Relaxed structures: In2Se3-oct on PtTeS

In the stack, the two sheets are strained by up to about 3% to share a cell.

The stack (In24Pt13S13Se36Te13), relaxed in r2SCAN+rVV10:
99
Lattice="13.7579 0 0 -6.879 11.9147 0 0 0 26.6352" pbc="T T F"
Te 2.119 0.605 7.034
Te 12.182 1.532 7.034
Te 8.472 2.446 7.03
Te 4.759 3.358 7.033
Te 1.063 4.278 7.041
Te -2.641 5.198 7.038
Te 7.401 6.117 7.032
Te 3.698 7.032 7.039
Te 0 7.94 7.044
Te -3.707 8.856 7.036
Te 6.348 9.781 7.034
Te 2.65 10.693 7.037
Te -1.058 11.599 7.034
Pt 0.003 0.001 8.445
Pt 10.06 0.92 8.434
Pt 6.352 1.829 8.428
Pt 2.646 2.747 8.442
Pt -1.054 3.672 8.444
Pt 8.995 4.588 8.431
Pt 5.286 5.499 8.436
Pt -2.115 7.334 8.448
Pt 7.934 8.251 8.442
Pt 4.233 9.166 8.446
Pt 0.534 10.078 8.444
Pt -3.172 10.992 8.442
Pt 1.587 6.416 8.451
S 7.956 0.31 9.604
S 4.242 1.206 9.613
S 0.533 2.137 9.631
S 10.584 3.072 9.608
S 6.872 3.968 9.596
S 3.17 4.874 9.624
S -0.533 5.81 9.635
S 9.51 6.732 9.62
S 5.811 7.636 9.623
S 2.124 8.554 9.633
S -1.58 9.471 9.63
S -5.293 10.385 9.632
S 4.772 11.313 9.627
Se 0.306 0.168 12.843
Se 0.31 4.141 12.843
Se 0.306 8.112 12.842
Se 7.199 8.114 12.849
Se -3.134 10.104 12.846
Se 3.744 10.092 12.847
Se 7.173 0.169 12.868
Se 10.624 2.141 12.864
Se 3.742 2.17 12.859
Se 7.197 4.145 12.88
Se -3.119 6.121 12.853
Se 3.753 6.136 12.85
In 2.597 0.168 14.192
In 9.48 0.162 14.201
In -0.831 2.153 14.192
In 6.035 2.155 14.21
In 2.599 4.147 14.193
In 9.49 4.142 14.206
In -0.832 6.126 14.188
In 6.04 6.137 14.202
In -4.275 8.113 14.192
In 2.598 8.114 14.189
In -0.844 10.091 14.194
In 6.041 10.1 14.189
Se 4.893 0.167 15.894
Se 11.776 0.169 15.893
Se 1.457 2.154 15.892
Se 8.336 2.155 15.896
Se -1.981 4.141 15.892
Se 4.894 4.143 15.895
Se 1.456 6.128 15.889
Se 8.335 6.129 15.895
Se -1.984 8.112 15.89
Se 4.895 8.115 15.892
Se -5.424 10.098 15.893
Se 1.455 10.098 15.892
In 4.894 0.171 18.399
In 11.776 0.169 18.398
In 1.456 2.154 18.398
In 8.335 2.155 18.399
In -1.984 4.14 18.398
In 4.897 4.142 18.399
In 1.457 6.127 18.397
In 8.336 6.128 18.399
In -1.985 8.114 18.397
In 4.898 8.114 18.398
In -5.423 10.099 18.398
In 1.456 10.099 18.398
Se 0.309 0.17 19.676
Se 7.187 0.169 19.674
Se 3.748 2.156 19.675
Se 10.628 2.155 19.675
Se 0.31 4.142 19.673
Se 7.189 4.142 19.674
Se -3.129 6.127 19.674
Se 3.748 6.128 19.673
Se 0.309 8.112 19.672
Se 7.189 8.113 19.676
Se -3.131 10.098 19.675
Se 3.748 10.098 19.674
